Relaxed surfaces of SiGaTe (R-3m)

Miller indices refer to the conventional cell with roughly a = 4.0 Å, c = 34.9 Å. A slab's termination, or an adsorbate's site, needn't be the most stable one. Unless it was free, the lattice is the bulk crystal's, which may come from another functional.

A (0001) slab (2 Ga, 2 Si and 2 Te atoms), relaxed in r2SCAN+rVV10:
6
Lattice="3.9822 0 0 -1.9911 3.4487 0 0 0 22.344" pbc="T T F"
Te 0 0 7.13
Ga 1.991 1.15 8.423
Si 1.991 1.15 10.812
Si 0 2.299 11.532
Ga 0 2.299 13.921
Te 0 0 15.214
